Relaxed structures: P63/mcm Sc5Si3(10-10) on Cmce CoGe2(201)

2 cells of Sc5Si3(10-10) on 2 of CoGe2(201), with [0001] along [010]; the film is strained by −1.7% and −4.2% in the plane and +1.3% along its normal. The learned potential PET-MAD placed the film on the substrate, for up to three pairs of terminations. DFT then relaxed up to 6 Å on each side of the interface, with the rest of the substrate held and the rest of the film rigid, and the same atoms of each slab alone.

The interface (24 Co, 48 Ge, 40 Sc and 24 Si atoms), relaxed in r2SCAN+rVV10:
136
Lattice="5.5821 0 0 0 15.5002 0 0 0 38.4" pbc="T T F"
Ge 1.524 4.345 7.197
Ge 4.315 12.095 7.197
Ge 4.188 0.599 7.423
Ge 1.397 8.349 7.423
Ge 1.392 0.558 7.466
Co 0.046 2.552 7.524
Ge 4.183 8.308 7.466
Co 2.838 10.303 7.524
Co 2.773 6.339 7.624
Co 5.564 14.089 7.624
Ge 4.478 4.684 7.672
Ge 1.687 12.434 7.672
Ge 0.822 6.121 8.988
Ge 3.613 13.871 8.988
Ge 1.428 2.552 9.41
Ge 4.181 2.551 9.382
Co 2.778 4.533 9.416
Ge 1.39 10.301 9.382
Ge 4.219 10.302 9.41
Co 5.569 12.283 9.416
Co 2.792 0.571 9.529
Co 0.001 8.321 9.529
Ge 3.664 6.81 9.735
Ge 0.873 14.56 9.735
Ge 4.705 0.32 10.998
Ge 1.915 8.07 10.998
Ge 1.37 4.576 11.348
Ge 4.173 4.565 11.341
Co 5.575 6.546 11.293
Ge 1.382 12.315 11.341
Ge 4.161 12.326 11.348
Co 2.784 14.296 11.293
Co 5.574 2.58 11.383
Co 2.783 10.331 11.383
Ge 1.907 1.076 11.709
Ge 4.698 8.827 11.709
Ge 3.689 2.318 12.906
Ge 0.877 10.116 12.905
Ge 1.446 6.578 13.219
Ge 4.187 6.584 13.224
Co 2.809 8.622 13.206
Co 5.581 0.804 13.288
Co 2.807 4.58 13.339
Ge 1.411 14.327 13.328
Ge 4.172 14.301 13.341
Co 5.57 12.352 13.382
Ge 0.909 3.047 13.61
Ge 3.653 10.878 13.667
Ge 4.755 4.367 14.787
Ge 1.895 12.15 14.922
Co 2.838 2.825 15.113
Co 0.036 6.627 15.132
Ge 1.376 8.608 15.113
Ge 4.209 8.565 15.146
Co 0.008 10.622 15.164
Ge 4.172 0.839 15.272
Ge 1.321 0.813 15.392
Co 2.755 14.287 15.482
Ge 1.98 5.104 15.575
Ge 4.665 12.825 15.86
Ge 3.759 6.353 16.802
Ge 4.263 2.97 17.047
Co 0.062 4.925 16.965
Ge 1.535 10.552 17.029
Ge 1.523 2.91 17.078
Co 2.785 8.451 17.106
Ge 4.334 10.411 17.103
Ge 0.845 14.1 17.153
Ge 0.883 7.097 17.331
Ge 3.561 15.055 17.53
Co 0.018 0.911 17.73
Co 2.883 12.68 17.734
Sc 0.179 11.774 19.106
Sc 3.005 1.908 19.234
Sc 0.201 3.882 19.219
Sc 2.944 9.787 19.248
Sc 4.454 6.858 19.49
Sc 1.668 14.63 19.719
Sc 1.658 6.881 19.881
Sc 4.468 14.561 19.931
Si 0.237 1.394 20.146
Si 2.968 12.292 20.121
Si 3.054 4.457 20.161
Si 0.134 9.255 20.198
Si 0.174 5.347 21.616
Si 3.159 8.361 21.619
Si 0.354 13.061 21.625
Si 3.007 0.617 21.673
Sc 1.632 2.996 22.017
Sc 1.624 10.648 22.025
Sc 4.422 10.808 22.035
Sc 4.42 2.952 22.053
Sc 0.249 0.035 22.686
Sc 3.039 5.897 22.663
Sc 0.226 7.803 22.674
Sc 3.023 13.652 22.681
Sc 3.032 0.965 24.345
Si 0.239 2.151 24.346
Si 3.035 3.796 24.346
Sc 0.24 4.982 24.346
Sc 3.032 8.715 24.345
Si 0.239 9.902 24.346
Si 3.035 11.546 24.346
Sc 0.24 12.732 24.346
Sc 0.241 0.045 26.024
Sc 3.033 5.9 26.024
Sc 0.241 7.795 26.024
Sc 3.033 13.65 26.024
Sc 1.639 2.973 26.641
Sc 4.427 2.976 26.642
Sc 1.639 10.723 26.641
Sc 4.427 10.727 26.642
Si 3.035 0.616 27.025
Si 0.245 5.33 27.029
Si 3.035 8.366 27.025
Si 0.245 13.08 27.029
Si 0.241 1.467 28.583
Si 3.032 4.481 28.589
Si 0.241 9.217 28.583
Si 3.032 12.231 28.589
Sc 4.428 6.848 28.933
Sc 1.637 6.851 28.93
Sc 1.637 14.601 28.93
Sc 4.428 14.598 28.933
Sc 3.032 2.012 29.503
Sc 0.243 3.935 29.502
Sc 3.032 9.762 29.503
Sc 0.243 11.685 29.502
Si 3.032 0.06 31.171
Si 0.237 5.886 31.174
Si 3.032 7.811 31.171
Si 0.237 13.636 31.174
Sc 0.242 0.821 31.268
Sc 3.028 5.13 31.273
Sc 0.242 8.572 31.268
Sc 3.028 12.88 31.273

The strained slab of P63/mcm Sc5Si3(10-10) alone (40 Sc and 24 Si atoms), relaxed in r2SCAN+rVV10:
64
Lattice="5.5821 0 0 0 15.5002 0 0 0 25.6" pbc="T T F"
Sc 3.067 1.945 6.791
Sc 0.272 4.06 6.791
Sc 3.019 9.697 6.791
Sc 0.228 11.811 6.791
Sc 4.437 6.876 7.239
Sc 1.646 14.63 7.228
Sc 1.646 6.88 7.362
Sc 4.437 14.627 7.374
Si 0.277 1.522 7.507
Si 3.065 4.484 7.505
Si 0.225 9.272 7.507
Si 3.012 12.235 7.509
Si 3.009 0.632 9.186
Si 0.223 5.375 9.187
Si 3.072 8.381 9.186
Si 0.285 13.125 9.187
Sc 1.653 3.028 9.533
Sc 4.444 2.979 9.529
Sc 1.64 10.726 9.533
Sc 4.431 10.78 9.528
Sc 0.262 0.088 10.181
Sc 3.051 5.919 10.18
Sc 0.241 7.837 10.18
Sc 3.03 13.669 10.181
Sc 3.042 0.995 11.864
Si 0.249 2.181 11.865
Si 3.044 3.825 11.864
Sc 0.25 5.011 11.865
Sc 3.042 8.745 11.864
Si 0.249 9.931 11.865
Si 3.044 11.575 11.864
Sc 0.25 12.761 11.865
Sc 0.25 0.074 13.542
Sc 3.042 5.93 13.543
Sc 0.25 7.825 13.542
Sc 3.042 13.68 13.543
Sc 1.648 3.002 14.159
Sc 4.437 3.006 14.161
Sc 1.648 10.752 14.159
Sc 4.437 10.756 14.161
Si 3.044 0.646 14.544
Si 0.254 5.36 14.547
Si 3.044 8.396 14.544
Si 0.254 13.11 14.547
Si 0.251 1.497 16.102
Si 3.041 4.51 16.107
Si 0.251 9.247 16.102
Si 3.041 12.26 16.107
Sc 1.647 6.881 16.449
Sc 1.647 14.631 16.449
Sc 4.437 6.877 16.451
Sc 4.437 14.627 16.451
Sc 3.041 2.042 17.022
Sc 0.252 3.965 17.02
Sc 3.041 9.792 17.022
Sc 0.252 11.715 17.02
Si 3.042 0.09 18.69
Si 0.246 5.915 18.692
Si 3.042 7.84 18.69
Si 0.246 13.665 18.692
Sc 0.251 0.851 18.787
Sc 3.037 5.16 18.792
Sc 0.251 8.601 18.787
Sc 3.037 12.91 18.792

The interface (24 Co, 48 Ge, 40 Sc and 24 Si atoms), relaxed in r2SCAN+rVV10:
136
Lattice="5.5821 0 0 0 15.5002 0 0 0 38.4" pbc="T T F"
Ge 1.524 4.345 7.216
Ge 4.315 12.095 7.216
Ge 4.188 0.599 7.443
Ge 1.397 8.349 7.443
Ge 1.392 0.558 7.486
Co 0.046 2.552 7.544
Ge 4.183 8.308 7.486
Co 2.838 10.303 7.544
Co 2.773 6.339 7.644
Co 5.564 14.089 7.644
Ge 4.478 4.684 7.692
Ge 1.687 12.434 7.692
Ge 0.822 6.121 9.008
Ge 3.613 13.871 9.008
Ge 1.428 2.552 9.43
Ge 4.181 2.551 9.401
Co 2.778 4.533 9.436
Ge 1.39 10.301 9.401
Ge 4.219 10.302 9.43
Co 5.569 12.283 9.436
Co 2.792 0.571 9.549
Co 0.001 8.321 9.549
Ge 3.664 6.81 9.755
Ge 0.873 14.56 9.755
Ge 4.705 0.32 11.018
Ge 1.915 8.07 11.018
Co 5.575 6.546 11.312
Co 2.784 14.296 11.312
Co 5.574 2.58 11.403
Ge 1.37 4.576 11.368
Ge 4.173 4.565 11.361
Co 2.783 10.331 11.403
Ge 1.382 12.315 11.361
Ge 4.161 12.326 11.368
Ge 1.907 1.076 11.729
Ge 4.698 8.827 11.729
Ge 3.669 2.34 12.939
Ge 0.888 10.075 12.938
Co 0.002 0.833 13.244
Co 2.805 8.567 13.225
Ge 1.405 6.538 13.309
Ge 4.189 6.558 13.293
Ge 1.399 14.295 13.287
Ge 4.21 14.298 13.286
Co 2.779 4.552 13.405
Co 0.012 12.295 13.397
Ge 0.859 3.087 13.675
Ge 3.679 10.803 13.656
Ge 4.69 4.403 14.894
Ge 1.951 12.072 14.938
Ge 1.396 0.813 15.21
Ge 4.161 0.828 15.178
Co 2.771 2.831 15.234
Ge 4.167 8.522 15.242
Ge 1.417 8.559 15.171
Co 0.04 10.558 15.221
Co 5.581 6.571 15.332
Co 2.795 14.29 15.28
Ge 4.76 12.814 15.633
Ge 1.888 5.057 15.728
Ge 0.967 14.208 16.873
Ge 4.317 2.863 17.035
Ge 3.671 6.318 16.969
Ge 4.158 10.534 17.053
Co 5.537 0.819 17.244
Ge 1.474 2.625 17.212
Ge 1.422 10.454 17.167
Co 0.023 4.909 17.346
Co 2.79 8.521 17.292
Co 2.864 12.563 17.252
Ge 3.821 14.729 17.333
Ge 0.71 7.314 17.451
Si 4.362 8.907 18.974
Si 4.157 1.22 19.062
Si 1.704 13.523 19.117
Si 1.294 5.731 19.17
Sc 2.915 3.691 19.334
Sc 0.032 11.447 19.377
Sc 0.097 3.363 19.478
Sc 2.834 11.079 19.452
Sc 1.457 0.636 19.73
Sc 4.274 6.406 19.846
Sc 1.454 8.364 19.863
Sc 4.241 14.197 19.984
Sc 4.264 1.484 21.684
Si 1.553 2.648 21.659
Si 4.24 4.336 21.682
Sc 1.489 5.514 21.705
Sc 4.258 9.219 21.658
Si 1.415 10.416 21.675
Si 4.247 12.063 21.685
Sc 1.464 13.27 21.679
Sc 1.479 0.561 23.33
Sc 4.257 6.415 23.358
Sc 1.469 8.324 23.353
Sc 4.267 14.153 23.375
Sc 0.08 3.491 23.916
Sc 2.862 11.238 23.948
Sc 2.87 3.48 23.974
Sc 0.07 11.236 23.968
Si 4.26 1.132 24.378
Si 1.473 5.849 24.384
Si 4.26 8.882 24.378
Si 1.473 13.599 24.384
Si 1.468 1.973 25.857
Si 4.261 5.008 25.863
Si 1.468 9.724 25.857
Si 4.261 12.758 25.863
Sc 0.074 7.365 26.277
Sc 2.865 7.368 26.276
Sc 0.074 15.115 26.277
Sc 2.865 15.119 26.276
Sc 4.258 2.552 26.883
Sc 1.471 4.428 26.886
Sc 4.258 10.302 26.883
Sc 1.471 12.178 26.886
Si 4.259 0.477 28.552
Sc 1.468 1.634 28.552
Sc 4.261 5.347 28.552
Si 1.468 6.501 28.553
Si 4.259 8.227 28.552
Sc 1.468 9.385 28.552
Sc 4.261 13.097 28.552
Si 1.468 14.252 28.553
Sc 4.258 2.558 30.367
Sc 1.468 4.419 30.372
Sc 4.258 10.308 30.367
Sc 1.468 12.169 30.372
Sc 0.072 7.368 30.794
Sc 2.865 7.366 30.799
Sc 0.072 15.119 30.794
Sc 2.865 15.116 30.799
Si 1.474 1.873 31.238
Si 4.264 5.107 31.236
Si 1.474 9.623 31.238
Si 4.264 12.857 31.236

The strained slab of P63/mcm Sc5Si3(10-10) alone (40 Sc and 24 Si atoms), relaxed in r2SCAN+rVV10:
64
Lattice="5.5821 0 0 0 15.5002 0 0 0 25.6" pbc="T T F"
Si 4.283 1.155 6.673
Si 1.491 5.657 6.674
Si 4.283 8.905 6.673
Si 1.491 13.407 6.674
Sc 0.096 3.406 7.115
Sc 2.887 3.406 7.114
Sc 0.096 11.156 7.115
Sc 2.887 11.156 7.114
Sc 1.491 0.473 7.552
Sc 4.282 6.339 7.551
Sc 1.491 8.223 7.552
Sc 4.282 14.089 7.551
Sc 4.283 1.361 9.35
Sc 4.283 9.111 9.35
Si 1.492 2.569 9.355
Si 4.282 4.245 9.355
Sc 1.492 5.452 9.352
Si 1.492 10.319 9.355
Si 4.282 11.995 9.355
Sc 1.492 13.202 9.352
Sc 1.492 0.491 11.024
Sc 4.283 6.322 11.025
Sc 1.492 8.241 11.024
Sc 4.283 14.072 11.025
Sc 0.096 3.408 11.625
Sc 2.887 3.407 11.626
Sc 0.096 11.158 11.625
Sc 2.887 11.157 11.626
Si 4.282 1.049 12.058
Si 1.494 5.766 12.064
Si 4.282 8.799 12.058
Si 1.494 13.516 12.064
Si 1.489 1.89 13.537
Si 4.283 4.925 13.543
Si 1.489 9.641 13.537
Si 4.283 12.675 13.543
Sc 0.096 7.282 13.957
Sc 2.886 7.285 13.956
Sc 0.096 15.032 13.957
Sc 2.886 15.036 13.956
Sc 4.28 2.469 14.563
Sc 1.492 4.345 14.566
Sc 4.28 10.219 14.563
Sc 1.492 12.095 14.566
Si 4.281 0.394 16.232
Sc 1.49 1.551 16.232
Sc 4.283 5.264 16.232
Si 1.49 6.418 16.233
Si 4.281 8.144 16.232
Sc 1.49 9.302 16.232
Sc 4.283 13.014 16.232
Si 1.49 14.169 16.233
Sc 4.28 2.475 18.047
Sc 4.28 10.225 18.047
Sc 1.489 4.336 18.052
Sc 1.489 12.086 18.052
Sc 0.094 7.285 18.474
Sc 2.887 7.283 18.479
Sc 0.094 15.036 18.474
Sc 2.887 15.033 18.479
Si 1.495 1.79 18.918
Si 4.285 5.024 18.916
Si 1.495 9.54 18.918
Si 4.285 12.774 18.916

The interface (24 Co, 48 Ge, 40 Sc and 24 Si atoms), relaxed in r2SCAN+rVV10:
136
Lattice="5.5821 0 0 0 15.5002 0 0 0 38.4" pbc="T T F"
Ge 1.524 4.345 7.324
Ge 4.315 12.095 7.324
Ge 1.392 0.558 7.593
Ge 4.188 0.599 7.55
Ge 1.397 8.349 7.55
Ge 4.183 8.308 7.593
Co 0.046 2.552 7.651
Co 2.838 10.303 7.651
Ge 4.478 4.684 7.799
Co 2.773 6.339 7.751
Ge 1.687 12.434 7.799
Co 5.564 14.089 7.751
Ge 0.822 6.121 9.115
Ge 3.613 13.871 9.115
Ge 1.428 2.552 9.537
Ge 4.181 2.551 9.508
Co 2.778 4.533 9.543
Ge 1.39 10.301 9.508
Ge 4.219 10.302 9.537
Co 5.569 12.283 9.543
Co 2.792 0.571 9.656
Co 0.001 8.321 9.656
Ge 3.664 6.81 9.862
Ge 0.873 14.56 9.862
Ge 4.705 0.32 11.125
Ge 1.915 8.07 11.125
Co 5.575 6.546 11.419
Co 2.784 14.296 11.419
Co 5.574 2.58 11.51
Ge 1.37 4.576 11.475
Ge 4.173 4.565 11.468
Co 2.783 10.331 11.51
Ge 1.382 12.315 11.468
Ge 4.161 12.326 11.475
Ge 1.907 1.076 11.836
Ge 4.698 8.827 11.836
Ge 3.701 2.306 13.05
Ge 0.83 10.165 13.014
Ge 1.462 6.55 13.338
Co 2.801 8.612 13.312
Co 0.004 0.799 13.368
Ge 4.229 6.58 13.371
Co 2.861 4.62 13.496
Ge 1.414 14.302 13.467
Ge 4.158 14.329 13.477
Co 5.547 12.37 13.602
Ge 0.927 3.062 13.725
Ge 3.58 10.899 13.782
Ge 4.765 4.365 14.926
Ge 1.218 8.626 15.06
Ge 1.819 12.166 15.14
Co 2.808 2.791 15.214
Ge 4.163 8.496 15.243
Co 0.117 6.606 15.345
Co 5.45 10.577 15.347
Ge 1.333 0.711 15.4
Ge 4.177 0.787 15.404
Ge 2.048 5.204 15.726
Co 2.798 14.35 15.715
Ge 4.537 12.745 15.849
Co 2.463 8.207 16.904
Ge 1.307 2.802 16.992
Ge 3.935 6.437 17.043
Ge 4.188 2.944 17.142
Co 0.121 4.84 17.117
Ge 1.261 10.292 17.248
Ge 3.957 10.26 17.213
Co 2.672 12.391 17.405
Co 5.461 0.876 17.473
Ge 1.283 14.446 17.866
Ge 3.878 14.59 18.055
Ge 1.031 6.629 18.343
Sc 5.292 12.351 18.939
Sc 2.488 1.333 19.026
Si 1.55 4.092 19.04
Sc 4.442 4.801 19.301
Sc 2.51 8.618 19.302
Si 5.225 9.656 19.327
Si 5.25 2.165 19.352
Si 2.464 11.376 19.377
Sc 2.448 13.632 20.6
Sc 5.241 15.412 20.6
Sc 2.177 5.822 21.034
Sc 5.186 7.677 20.973
Sc 0.935 3.017 21.511
Sc 3.801 10.582 21.533
Sc 1.009 10.705 21.505
Sc 3.755 2.751 21.632
Si 5.145 13.027 21.743
Si 2.29 0.527 21.762
Si 4.967 5.236 21.953
Si 2.306 8.279 21.971
Si 5.271 1.339 23.347
Si 2.438 12.186 23.34
Si 2.421 4.42 23.402
Si 5.226 9.109 23.384
Sc 0.991 14.458 23.708
Sc 3.784 14.577 23.678
Sc 0.946 6.697 23.809
Sc 3.743 6.832 23.857
Sc 2.363 1.943 24.405
Sc 5.157 3.835 24.405
Sc 2.363 9.693 24.405
Sc 5.157 11.585 24.405
Sc 5.155 1.022 26.082
Sc 2.365 4.756 26.08
Si 5.155 5.942 26.081
Si 2.368 7.587 26.081
Sc 5.155 8.773 26.082
Sc 2.365 12.506 26.08
Si 5.155 13.693 26.081
Si 2.368 15.337 26.081
Sc 2.364 1.925 27.746
Sc 5.157 3.85 27.746
Sc 2.364 9.675 27.746
Sc 5.157 11.601 27.746
Sc 0.971 6.764 28.376
Sc 3.76 6.765 28.376
Sc 0.971 14.514 28.376
Sc 3.76 14.515 28.376
Si 2.365 4.398 28.748
Si 2.365 12.148 28.748
Si 5.159 1.377 28.752
Si 5.159 9.127 28.752
Si 2.367 0.504 30.409
Si 5.157 5.269 30.404
Si 2.367 8.254 30.409
Si 5.157 13.019 30.404
Sc 0.971 2.889 30.602
Sc 3.761 2.884 30.597
Sc 0.971 10.639 30.602
Sc 3.761 10.634 30.597
Sc 5.157 0.069 31.137
Sc 2.366 5.707 31.137
Sc 5.157 7.819 31.137
Sc 2.366 13.457 31.137

The strained slab of P63/mcm Sc5Si3(10-10) alone (40 Sc and 24 Si atoms), relaxed in r2SCAN+rVV10:
64
Lattice="5.5821 0 0 0 15.5002 0 0 0 25.6" pbc="T T F"
Sc 2.404 1.282 6.775
Sc 5.155 4.581 6.777
Sc 2.397 9.029 6.776
Sc 5.162 12.329 6.774
Si 5.201 1.933 6.889
Si 2.359 3.929 6.889
Si 5.181 9.683 6.89
Si 2.379 11.676 6.891
Sc 5.175 0.041 8.628
Sc 2.384 5.82 8.629
Sc 5.172 7.79 8.627
Sc 2.388 13.57 8.626
Sc 3.78 2.931 9.137
Sc 0.989 2.93 9.175
Sc 0.989 10.68 9.154
Sc 3.78 10.681 9.161
Si 2.391 0.552 9.442
Si 5.17 5.309 9.444
Si 2.384 8.302 9.445
Si 5.176 13.059 9.443
Si 2.395 4.441 11.05
Si 2.379 12.192 11.05
Si 5.164 1.42 11.05
Si 5.18 9.169 11.05
Sc 0.988 6.796 11.428
Sc 3.78 6.813 11.438
Sc 3.78 14.548 11.437
Sc 0.99 14.566 11.428
Sc 2.382 1.985 12.062
Sc 5.177 3.876 12.062
Sc 2.382 9.735 12.062
Sc 5.177 11.627 12.062
Sc 5.175 1.064 13.739
Sc 2.385 4.798 13.737
Si 5.174 5.984 13.738
Si 2.387 7.628 13.738
Sc 5.175 8.814 13.739
Sc 2.385 12.548 13.737
Si 5.174 13.734 13.738
Si 2.387 15.379 13.738
Sc 2.384 1.967 15.403
Sc 5.176 3.892 15.403
Sc 2.384 9.717 15.403
Sc 5.176 11.642 15.403
Sc 0.99 6.805 16.033
Sc 3.78 6.807 16.033
Sc 0.99 14.556 16.033
Sc 3.78 14.557 16.033
Si 5.178 1.419 16.409
Si 2.385 4.44 16.405
Si 5.178 9.169 16.409
Si 2.385 12.19 16.405
Si 2.386 0.546 18.066
Si 5.176 5.311 18.061
Si 2.386 8.296 18.066
Si 5.176 13.061 18.061
Sc 0.99 2.931 18.259
Sc 3.781 2.926 18.254
Sc 0.99 10.681 18.259
Sc 3.781 10.676 18.254
Sc 5.176 0.111 18.794
Sc 2.385 5.749 18.794
Sc 5.176 7.861 18.794
Sc 2.385 13.499 18.794
